Relaxed structures: CsScF4

Films of CsScF4 with (100) faces were cut to different thicknesses. Each has the bulk's composition, and bare surfaces. Indices refer to the conventional cell of the ordered crystal (I-4m2). The in-plane lattice was held at the bulk's, and all atoms relaxed.

The (100) surface of CsScF4 (I-4m2), 4.1 Å film, relaxed in PBEsol (VASP):
6
Lattice="3.7004 0 0 0 8.1086 0 0 0 16.2776" pbc="T T F"
F 2.679 4.054 6.89
Cs 2.665 0 8.139
F 0.826 2.119 8.139
Sc 0.501 4.054 8.139
F 0.826 5.99 8.139
F 2.679 4.054 9.388

The (100) surface of CsScF4 (I-4m2), 8.1 Å film, relaxed in PBEsol (VASP):
12
Lattice="3.7004 0 0 0 8.1086 0 0 0 20.3318" pbc="T T F"
F 2.357 4.054 6.681
Sc 0.395 4.054 7.641
F 0.796 2.15 7.783
F 0.796 5.959 7.783
Cs 2.706 0 8.51
F 3.127 4.054 9.321
F 1.277 0 11.011
Cs 0.856 4.054 11.822
F 2.646 1.904 12.549
F 2.646 6.204 12.549
Sc 2.245 0 12.691
F 0.507 0 13.651

The (100) surface of CsScF4 (I-4m2), 12.2 Å film, relaxed in PBEsol (VASP):
18
Lattice="3.7004 0 0 0 8.1086 0 0 0 24.386" pbc="T T F"
F 2.613 4.054 7.206
F 0.735 2.143 7.58
F 0.735 5.965 7.58
Sc 0.771 4.054 7.941
Cs 2.564 0 8.054
F 0.889 4.054 9.863
F 0.647 0 10.307
Sc 1.013 0 12.193
F 2.552 1.264 12.193
Cs 2.801 4.054 12.193
F 2.552 6.845 12.193
F 0.647 0 14.079
F 0.889 4.054 14.523
Cs 2.564 0 16.332
Sc 0.771 4.054 16.445
F 0.735 2.143 16.806
F 0.735 5.965 16.806
F 2.613 4.054 17.18

The (100) surface of CsScF4 (I-4m2), 16.2 Å film, relaxed in PBEsol (VASP):
24
Lattice="3.7004 0 0 0 8.1086 0 0 0 28.4403" pbc="T T F"
F 2.347 4.054 6.795
F 0.684 2.123 7.535
F 0.684 5.985 7.535
Sc 0.434 4.054 7.64
Cs 2.586 0 8.167
F 3.513 4.054 9.464
F 0.872 0 10.485
Cs 1.069 4.054 12.028
Sc 1.459 0 12.31
F 2.856 1.365 12.292
F 2.856 6.744 12.292
F 0.991 0 14.183
F 2.841 4.054 14.258
F 1.006 2.689 16.148
Sc 3.31 4.054 16.13
F 1.006 5.419 16.148
Cs 2.919 0 16.412
F 2.722 4.054 17.956
F 1.663 0 18.976
Cs 0.736 4.054 20.274
Sc 2.284 0 20.8
F 2.534 1.931 20.905
F 2.534 6.178 20.905
F 0.497 0 21.645
